Relaxed structures from a DFT study of these cases:
- interstitial F in WN (Pm-3m); F takes a site of N and pushes that atom out
- a neutral N vacancy in WN (Pm-3m)
- F trapped at a vacancy of N in WN (Pm-3m)
- a neutral W vacancy in WN (Pm-3m)
- F trapped at a vacancy of W in WN (Pm-3m)
- F migration by the interstitial mechanism in WN (Pm-3m); at rest F takes a site of N and pushes that atom out

They can include metastable forms, forms that only their symmetry keeps from distorting, and reference structures, such as a clean host or a free molecule. Many lattices were held, and may come from another functional. Learned potentials proposed many of the starting structures, and made any amorphous part.

A perfect crystal (WN), loosely relaxed in PBEsol with the lattice free:
{"group": "Pm-3m", "cell": {"a": 4.092}, "sites": [["N", "3d", 0, 0, 0.5], ["W", "3c", 0, 0.5, 0.5]]}

A perfect crystal (WN), loosely relaxed in RPBE with the lattice free:
{"group": "Pm-3m", "cell": {"a": 4.141}, "sites": [["N", "3d", 0, 0, 0.5], ["W", "3c", 0, 0.5, 0.5]]}

A perfect crystal (WN), loosely relaxed in r2SCAN+rVV10 with the lattice free:
{"group": "Pm-3m", "cell": {"a": 4.102}, "sites": [["N", "3d", 0, 0, 0.5], ["W", "3c", 0, 0.5, 0.5]]}

A perfect crystal (WN), loosely relaxed in r2SCAN with the lattice free:
{"group": "Pm-3m", "cell": {"a": 4.108}, "sites": [["N", "3d", 0, 0, 0.5], ["W", "3c", 0, 0.5, 0.5]]}

A supercell (1 F, 48 N and 48 W atoms), relaxed in r2SCAN:
97
Lattice="8.2168 0 8.2168 0 8.2168 8.2168 -8.2168 0 8.2168" pbc="T T T"
N 0.022 0 2.048
N -2.06 0.003 4.113
N 0.006 2.048 4.106
W -2.043 2.06 4.111
W 2.055 2.071 4.28
N -4.134 0.005 6.177
N -0.007 0.003 6.169
N 4.114 0.003 6.17
W -0.009 2.053 6.155
N 0.001 4.111 6.168
F -6.164 0.022 8.238
N -2.073 0.002 8.218
N 6.18 0.002 8.217
N -4.132 2.047 8.217
W 2.052 2.022 8.242
W -2.064 2.062 8.214
N -0.007 2.052 8.212
N 4.114 2.052 8.212
N -2.05 4.114 8.219
N 2.053 4.069 8.21
N 0.024 6.181 8.219
W 2.053 5.983 8.255
W 2.054 0.023 10.248
N -4.132 0 10.265
N -6.163 2.046 10.263
W 0.006 2.047 10.269
W 4.1 2.049 10.265
W -3.954 2.053 10.266
W 8.061 2.051 10.27
N -4.116 4.107 10.263
W -2.068 4.114 10.28
N -0.005 4.108 10.274
W 2.053 4.101 10.288
N 4.112 4.108 10.274
W -4.098 6.153 10.268
W 0.013 6.167 10.279
W 4.094 6.166 10.279
W -2.041 8.213 10.274
W 2.054 8.039 10.43
N -2.05 0.003 12.33
N -4.116 2.049 12.323
W -2.07 2.06 12.328
N -0.006 2.059 12.326
W 2.055 2.069 12.312
N 4.113 2.06 12.326
N -6.163 4.101 12.317
N -2.064 4.114 12.329
N 2.054 4.109 12.327
N 6.17 4.114 12.329
W -6.163 6.12 12.331
W 2.054 6.144 12.336
N -4.111 6.165 12.327
W -2.059 6.173 12.344
N -0.005 6.161 12.333
N 4.112 6.161 12.333
W 6.165 6.173 12.344
N 2.053 8.213 12.355
W 2.053 0.038 14.204
W -6.163 4.115 14.341
N 0.024 0.005 14.393
W -4.101 2.053 14.375
W 0.014 2.066 14.379
W 4.093 2.066 14.382
N -4.112 4.111 14.385
W -2.058 4.12 14.384
N -0.004 4.117 14.377
W 2.053 4.123 14.36
N 4.111 4.117 14.377
W 6.165 4.12 14.384
W -8.195 6.171 14.384
W -4.132 6.171 14.385
W -0.024 6.169 14.384
W 4.131 6.169 14.384
W -2.062 8.205 14.387
W 2.053 8.214 14.387
W 6.168 8.205 14.387
W 2.052 2.218 16.251
N 0.022 2.047 16.433
W -2.044 2.062 16.431
N -2.059 4.114 16.435
N 2.053 4.14 16.43
N -4.134 6.181 16.435
W -2.06 6.168 16.416
N -0.008 6.168 16.435
W 2.053 6.171 16.427
N 4.114 6.168 16.435
W 6.167 6.168 16.416
N 2.053 8.211 16.428
W -2.041 4.114 18.496
N 0.006 4.107 18.48
W 2.052 4.273 18.503
W -0.012 6.154 18.485
W -2.071 8.213 18.491
N -0.007 8.213 18.483
N 4.113 8.213 18.483
N 0.001 6.165 20.544
N 2.053 8.21 20.505

A supercell (47 N and 48 W atoms), relaxed in r2SCAN:
95
Lattice="8.2168 0 8.2168 0 8.2168 8.2168 -8.2168 0 8.2168" pbc="T T T"
N -2.044 -0.001 4.098
N 2.043 -0.001 4.098
N -0.001 2.043 4.098
W -6.158 0 6.161
N -4.109 0 6.163
N 0 0 6.158
W 2.058 0 6.165
N 4.108 0 6.163
W 0 2.054 6.165
W -2.054 4.109 6.163
N 0 4.108 6.163
W 2.053 4.107 6.163
W -0.001 6.162 6.161
N -6.174 -0.001 8.228
N -2.053 0 8.217
N 2.052 -0.001 8.217
N 6.174 0 8.227
W -6.169 2.047 8.242
W 6.169 2.048 8.243
N -4.111 2.052 8.217
W -2.053 2.052 8.21
N 0 2.052 8.217
W 2.052 2.052 8.209
N 4.11 2.052 8.217
N -2.052 4.11 8.217
N 2.052 4.11 8.217
W -2.048 6.168 8.242
N -0.001 6.173 8.228
W 2.048 6.168 8.243
N -4.1 0 10.271
W -2.043 0 10.271
N 0 -0.001 10.271
N 4.099 -0.001 10.271
W -0.001 2.045 10.271
W -4.119 2.063 10.271
W 4.119 2.063 10.271
W -6.151 4.098 10.271
N -4.109 4.108 10.271
W -2.067 4.118 10.271
N 0 4.098 10.271
W 2.066 4.119 10.271
N 4.108 4.108 10.271
W 6.15 4.097 10.271
W 0 6.089 10.271
W -4.098 6.153 10.271
W 4.097 6.153 10.271
N -2.053 0 12.325
N 2.052 -0.001 12.325
W -6.169 2.048 12.301
W 6.168 2.047 12.3
N -4.111 2.052 12.325
W -2.053 2.052 12.332
N 0 2.052 12.325
W 2.052 2.052 12.333
N 4.11 2.052 12.325
N -6.165 4.106 12.325
N -2.052 4.11 12.325
N 2.052 4.11 12.325
N 6.164 4.106 12.325
W -6.165 6.164 12.332
N -4.107 6.164 12.325
W -2.048 6.168 12.301
N 0 6.173 12.315
W 2.048 6.168 12.3
N 4.106 6.164 12.325
W 6.164 6.164 12.333
N 0 0 14.385
W -4.109 2.057 14.379
W 0 2.054 14.378
W 4.108 2.057 14.38
N -4.109 4.108 14.38
W -2.054 4.109 14.38
N 0 4.108 14.38
W 2.053 4.107 14.38
N 4.108 4.108 14.38
W -4.108 6.159 14.38
W -0.001 6.162 14.382
W 4.108 6.159 14.38
W -2.059 8.216 14.382
W 6.158 8.216 14.378
N 0 2.043 16.445
N -2.052 4.106 16.434
N 2.052 4.106 16.434
N -4.111 6.164 16.434
W -2.053 6.164 16.426
N 0 6.164 16.434
W 2.052 6.164 16.427
N 4.11 6.164 16.434
W -0.001 2.126 18.489
N 0 4.117 18.488
W 0 6.171 18.488
W -6.092 8.216 18.488
W 2.042 8.216 18.488
W 6.091 8.216 18.488
N 0 6.164 20.542

A supercell (1 F, 47 N and 48 W atoms), relaxed in r2SCAN:
96
Lattice="8.2168 0 8.2168 0 8.2168 8.2168 -8.2168 0 8.2168" pbc="T T T"
N 0 2.039 4.085
W 0 2.051 6.157
W -2.053 4.107 6.165
N 0 4.107 6.164
W 2.054 4.107 6.164
W 0.001 6.163 6.169
W -2.047 2.046 8.207
N 0 2.046 8.214
W 2.048 2.047 8.207
W -6.162 2.054 8.238
N -4.106 2.052 8.219
N 4.107 2.052 8.219
W 6.163 2.053 8.238
N -2.053 4.105 8.219
N 2.054 4.105 8.219
W -2.055 6.162 8.238
N 0 6.175 8.243
W 2.056 6.161 8.238
W 0.001 2.037 10.273
W -4.106 2.079 10.271
W 4.107 2.079 10.271
W -6.132 4.109 10.272
N -4.108 4.107 10.272
W -2.083 4.105 10.27
N 0.001 4.065 10.272
W 2.084 4.105 10.271
N 4.109 4.107 10.272
W 6.133 4.109 10.271
W 0.001 5.98 10.272
W -4.11 6.135 10.272
W 4.111 6.135 10.273
F 0 8.216 10.273
W -2.049 2.049 12.337
N 0 2.046 12.331
W 2.05 2.048 12.337
W -6.16 2.054 12.306
N -4.106 2.053 12.325
N 4.107 2.053 12.325
W 6.161 2.055 12.306
N -6.163 4.109 12.325
N -2.053 4.105 12.325
N 2.054 4.105 12.325
N 6.164 4.109 12.325
W -6.168 6.166 12.337
N -4.109 6.161 12.325
W -2.054 6.159 12.306
N 0 6.175 12.301
W 2.055 6.159 12.306
N 4.11 6.161 12.325
W 6.169 6.165 12.337
N -2.041 8.215 12.301
N 2.042 8.215 12.301
W -4.108 2.061 14.381
W 0.001 2.051 14.385
W 4.109 2.061 14.382
N -4.108 4.107 14.381
W -2.053 4.107 14.382
N 0.001 4.107 14.381
W 2.054 4.107 14.381
N 4.109 4.107 14.381
W -4.108 6.153 14.38
W 0 6.163 14.375
W 4.109 6.154 14.38
W -6.155 8.215 14.385
N -4.108 8.215 14.38
W -2.06 8.215 14.374
N 0 8.215 14.362
W 2.061 8.215 14.375
N 4.109 8.215 14.38
W 6.156 8.215 14.384
N -2.053 4.109 16.436
N 2.054 4.109 16.436
N -4.106 6.162 16.436
W -2.049 6.168 16.424
N 0.001 6.168 16.43
W 2.05 6.167 16.424
N 4.107 6.162 16.436
N -2.048 8.215 16.43
N 2.049 8.215 16.43
N 0.001 2.039 16.46
N -6.175 8.215 16.46
N 6.176 8.215 16.459
W 0 2.234 18.49
N 0.001 4.149 18.489
W 0.001 6.177 18.488
W -5.983 8.215 18.489
N -4.066 8.215 18.489
W -2.034 8.215 18.491
N 0.001 8.215 18.489
W 2.035 8.215 18.489
N 4.067 8.215 18.489
W 5.984 8.215 18.49
N 0 6.167 20.547
N -2.048 8.215 20.547
N 2.049 8.215 20.547
N 0 8.215 22.615

A supercell (48 N and 47 W atoms), relaxed in r2SCAN:
95
Lattice="8.2168 0 8.2168 0 8.2168 8.2168 -8.2168 0 8.2168" pbc="T T T"
N -0.026 0.001 2.055
W -0.035 1.952 2.055
N -2.077 0 4.112
N 0 2.031 4.11
W -2.046 2.05 4.098
N 2.054 0 4.151
W 2.054 1.959 4.155
N -4.105 0 6.138
W -2.055 0 6.163
N -0.005 0 6.189
W 2.054 0.001 6.227
N 4.112 0 6.189
W 6.162 0 6.163
W 0.009 2.052 6.16
W 4.098 2.052 6.16
W -2.055 4.109 6.163
N -0.003 4.109 6.163
W 2.054 4.108 6.163
N -6.164 0.001 8.175
N -2.033 0 8.214
N 2.054 0 8.241
N 6.14 0 8.214
W -6.163 1.959 8.171
N -4.11 2.031 8.216
W -2.063 2.05 8.228
N -0.002 2.073 8.217
W 2.054 2.09 8.227
N 4.109 2.073 8.217
W 6.17 2.05 8.228
N -2.055 4.109 8.216
N 2.054 4.131 8.218
W -2.046 6.167 8.228
N 0.001 6.186 8.216
N -4.083 0 10.271
W -1.995 0.001 10.271
N 0.02 0.001 10.271
W 2.053 0 10.271
N 4.087 0 10.272
W 6.102 0.001 10.271
W -4.075 1.952 10.271
W 0.013 2.093 10.271
W 4.095 2.092 10.271
W -6.163 4.041 10.271
N -4.111 4.085 10.271
W -2.055 4.108 10.271
N 0.001 4.133 10.271
N 4.106 4.132 10.271
W 6.162 4.108 10.271
W 2.054 4.179 10.271
W -4.123 6.125 10.271
W -0.035 6.266 10.271
N -2.033 0 12.329
N 2.054 0 12.302
N -4.11 2.031 12.327
W -2.063 2.051 12.314
N -0.002 2.073 12.325
W 2.054 2.09 12.317
N 4.109 2.073 12.325
N -6.163 4.087 12.325
N -2.055 4.109 12.326
N 2.054 4.13 12.325
N 6.162 4.109 12.326
W -6.163 6.127 12.315
N -4.108 6.144 12.325
W -2.046 6.167 12.315
N 0 6.186 12.327
N 4.107 6.186 12.327
W 2.054 6.258 12.372
W 2.054 0.001 14.315
N -0.005 0 14.354
W 0.009 2.052 14.383
W 4.098 2.052 14.383
N -4.106 4.109 14.38
W -2.055 4.109 14.38
N -0.003 4.108 14.38
W 2.054 4.108 14.38
N 4.11 4.109 14.38
W -8.208 6.165 14.383
W -4.118 6.165 14.383
W 0.008 6.165 14.377
W 4.099 6.165 14.377
N 0 2.031 16.433
N -2.055 4.109 16.433
N 2.054 4.087 16.434
N -0.002 6.144 16.434
W 2.054 6.127 16.444
N 4.109 6.144 16.434
N -4.11 6.186 16.433
W -2.063 6.167 16.445
W -6.163 6.259 16.388
N 0.001 4.086 18.488
W 0.014 6.125 18.488
W -4.075 6.266 18.488
N -0.002 6.144 20.542
W -2.063 6.167 20.532

A supercell (1 F, 48 N and 47 W atoms), relaxed in r2SCAN:
96
Lattice="8.2168 0 8.2168 0 8.2168 8.2168 -8.2168 0 8.2168" pbc="T T T"
N -0.109 0.029 2.055
W -0.048 1.991 2.055
W -2.054 2.045 4.113
N -0.001 2.032 4.11
N 2.054 0.023 4.225
W 2.054 1.994 4.162
W -2.052 0.009 6.163
W -4.105 2.038 6.163
W -0.004 2.043 6.163
W 4.112 2.037 6.164
W -2.057 4.105 6.164
N -0.002 4.103 6.167
W 2.057 4.105 6.169
W 0.02 6.151 6.169
N -6.163 0.023 8.101
W -6.162 1.993 8.165
N -4.107 2.031 8.217
W -2.055 2.045 8.214
W 6.163 2.045 8.214
N -0.001 2.065 8.217
W 2.054 2.085 8.223
N 4.109 2.064 8.217
N -2.05 4.106 8.217
N 2.054 4.124 8.218
W -2.039 6.158 8.238
N 0.006 6.198 8.22
N 2.054 0.002 8.254
N -3.998 0.029 10.271
N 0.033 0.002 10.272
N 4.075 0.002 10.272
W -4.06 1.99 10.272
W 0.007 2.092 10.272
W 4.101 2.088 10.272
W -6.161 4.027 10.271
N -4.109 4.093 10.271
W -2.048 4.102 10.272
N 0.003 4.128 10.272
W 2.056 4.091 10.271
N 4.105 4.127 10.271
W 6.154 4.101 10.272
W -4.119 6.137 10.269
W -0.082 6.293 10.273
F 2.055 7.113 10.271
N 2.054 0.001 12.29
N -4.108 2.031 12.326
W -2.054 2.045 12.33
N -0.001 2.066 12.326
W 2.054 2.089 12.32
N 4.109 2.064 12.326
N -6.162 4.093 12.326
N -2.05 4.106 12.327
N 2.055 4.125 12.326
N 6.158 4.106 12.327
W -6.16 6.135 12.318
N -4.106 6.14 12.327
W -2.043 6.157 12.305
N 0.005 6.196 12.322
N 4.103 6.199 12.323
W 6.147 6.157 12.305
N -2.082 8.212 12.332
W 2.056 6.283 12.419
W -2.051 0.01 14.38
W -0.004 2.043 14.38
N -4.106 4.104 14.384
W -2.057 4.105 14.38
N -0.002 4.104 14.377
W 2.057 4.106 14.377
N 4.111 4.104 14.377
W -4.128 6.157 14.391
W 0.019 6.151 14.37
W 4.089 6.157 14.374
N -4.102 8.21 14.35
N -0.007 8.21 14.41
N 4.115 8.21 14.41
W 2.051 8.206 14.457
W -6.164 6.284 16.34
N 0 2.031 16.434
N -2.058 4.106 16.433
N 2.055 4.093 16.434
N -0.003 6.14 16.433
W 2.052 6.138 16.443
N 4.111 6.14 16.433
N -4.114 6.198 16.438
N -2.026 8.212 16.428
N 6.136 8.212 16.428
W -2.066 6.157 16.455
N 0 4.092 18.488
W 0.01 6.133 18.491
W -4.027 6.295 18.487
W -1.978 8.206 18.489
W 2.052 8.206 18.49
W 6.089 8.206 18.488
N -0.003 6.139 20.544
N -2.026 8.212 20.549
W 2.051 8.207 22.517
N -0.007 8.21 22.566

A supercell (1 F, 48 N and 47 W atoms), relaxed in r2SCAN:
96
Lattice="8.2168 0 8.2168 0 8.2168 8.2168 -8.2168 0 8.2168" pbc="T T T"
N -2.085 -0.001 4.115
N 0.01 2.036 4.098
W -2.042 2.058 4.107
W 2.053 1.906 4.336
N -4.102 -0.001 6.133
N -0.009 -0.001 6.194
W 2.054 0 6.23
N 4.115 -0.001 6.193
W -4.11 2.058 6.168
W 0 2.057 6.157
N -0.003 4.112 6.164
N -2.026 -0.001 8.211
N 6.132 -0.001 8.211
N -4.12 2.036 8.227
W -2.069 2.058 8.218
N -0.003 2.078 8.215
W 2.053 2.08 8.237
N 4.11 2.078 8.215
N -2.055 4.112 8.216
N 2.053 4.123 8.214
N 0.001 6.185 8.218
W -1.989 0.003 10.271
W 2.053 0.028 10.271
W 6.096 0.003 10.271
F -6.164 1.901 10.271
W -3.885 1.911 10.271
W 7.991 1.911 10.271
W 0.022 2.083 10.271
W 4.084 2.083 10.271
N -4.123 4.062 10.271
W -2.066 4.129 10.271
N -0.004 4.125 10.271
N 4.11 4.125 10.271
W 2.053 4.183 10.271
W -4.118 6.108 10.272
W -0.039 6.239 10.271
N -0.061 8.2 10.271
N -2.026 0 12.332
N -4.12 2.036 12.315
W -2.069 2.058 12.324
N -0.003 2.078 12.327
W 2.053 2.08 12.305
N 4.11 2.078 12.327
N -6.164 4.06 12.314
N -2.055 4.112 12.327
N 2.053 4.123 12.328
N 6.161 4.112 12.327
W -6.165 6.107 12.315
N -4.108 6.149 12.326
W -2.049 6.172 12.33
N 0.001 6.185 12.325
N 4.105 6.185 12.325
W 6.157 6.172 12.33
W 2.053 6.226 12.37
N 2.053 8.201 12.387
N -0.009 -0.001 14.349
W 2.054 0 14.313
W -4.11 2.058 14.374
W 0 2.057 14.385
W -6.164 4.131 14.373
N -4.107 4.112 14.38
W -2.055 4.128 14.379
N -0.003 4.112 14.379
W 2.053 4.131 14.386
N 4.109 4.112 14.379
W 6.162 4.128 14.379
W -4.106 6.173 14.379
W -0.005 6.173 14.381
W 4.111 6.172 14.379
W -2.055 8.206 14.38
W 6.161 8.206 14.38
W 2.053 1.906 16.207
N 0.01 2.036 16.444
W -2.042 2.058 16.435
N -2.056 4.112 16.432
N 2.053 4.06 16.445
N -0.002 6.149 16.433
W 2.054 6.106 16.444
N 4.109 6.149 16.434
W -6.163 6.226 16.389
N -4.111 6.185 16.434
W -2.061 6.172 16.429
W 6.166 6.172 16.429
N -6.163 8.201 16.372
N 2.053 8.206 16.461
W -2.045 4.129 18.488
N 0.012 4.062 18.488
W 2.053 4.288 18.488
W 0.008 6.108 18.487
W -4.072 6.239 18.489
N -4.05 8.2 18.488
N 0.025 8.208 18.488
N 4.082 8.208 18.488
N -0.003 6.149 20.542
N 2.053 8.206 20.515
W -0.005 6.173 22.597

A supercell (1 F, 48 N and 47 W atoms), relaxed in r2SCAN:
96
Lattice="8.2168 0 8.2168 0 8.2168 8.2168 -8.2168 0 8.2168" pbc="T T T"
F 0.003 0.007 2.054
N 2.039 0.022 4.139
W -2.045 2.049 4.099
N 0.009 2.024 4.08
W 2.063 1.995 4.136
N -4.093 0 6.132
W -2.068 0.01 6.153
N 0.001 0.002 6.17
W 2.103 0.001 6.215
N 4.124 0 6.194
W 6.149 0.01 6.176
W -0.012 2.019 6.159
W -2.018 4.087 6.156
N 0.005 4.108 6.158
W 2.035 4.105 6.178
N -6.178 0.021 8.185
N -2.032 -0.001 8.207
N 2.051 0.003 8.236
W -6.157 1.994 8.189
N -4.106 2.036 8.214
W -2.061 2.044 8.2
N -0.002 2.058 8.214
W 2.049 2.085 8.221
N 4.114 2.059 8.218
N -2.058 4.104 8.215
N 2.044 4.123 8.216
W -2.041 6.153 8.24
N 0.001 6.177 8.228
N -4.077 0.012 10.271
N 0.016 0.009 10.271
N 4.093 0.001 10.27
W -4.083 1.947 10.269
W 0.001 2.086 10.273
W 4.111 2.079 10.269
W 2.095 4.007 10.271
W -6.118 4.056 10.27
N -4.117 4.088 10.271
W -2.124 4.085 10.273
N -0.02 4.106 10.271
N 4.103 4.126 10.271
W 6.087 4.105 10.273
W -0.103 6.041 10.271
N 2.033 6.115 10.271
W -4.115 6.152 10.271
N -2.033 -0.001 12.334
N 2.051 0.003 12.305
N -4.106 2.035 12.327
W -2.064 2.04 12.342
N -0.001 2.057 12.328
W 2.054 2.086 12.32
N 4.114 2.058 12.323
N -6.164 4.1 12.325
N -2.058 4.104 12.326
N 2.044 4.123 12.325
N 6.159 4.112 12.324
W -6.166 6.138 12.315
N -4.104 6.146 12.325
W -2.041 6.156 12.302
N 0 6.176 12.314
N 4.109 6.176 12.324
N -2.04 8.213 12.304
W 2.058 6.313 12.418
W 2.103 0.001 14.326
N 0.001 0.001 14.371
W -0.012 2.02 14.379
W -4.102 2.08 14.379
W 4.116 2.08 14.383
N -4.103 4.11 14.382
W -2.018 4.087 14.382
N 0.005 4.108 14.382
W 2.035 4.105 14.364
N 4.114 4.11 14.376
W -4.121 6.134 14.387
W 4.096 6.134 14.37
W 0.003 6.194 14.379
W -6.159 6.313 16.341
W -2.042 2.052 16.442
N -2.057 4.112 16.434
N 2.053 4.1 16.433
W 2.053 6.139 16.443
N 4.113 6.146 16.434
N -4.108 6.176 16.434
W -2.066 6.17 16.434
N -0.003 6.154 16.432
N 0.008 2.024 16.462
N 6.177 8.213 16.455
W -0.037 2.224 18.488
N -0.011 4.138 18.488
W 0.018 6.155 18.487
W -4.024 6.308 18.488
W -2 8.213 18.485
W 2.029 8.196 18.488
W 6.038 8.192 18.486
W -2.065 6.173 20.54
N -0.003 6.154 20.543
W 0.003 6.194 22.597
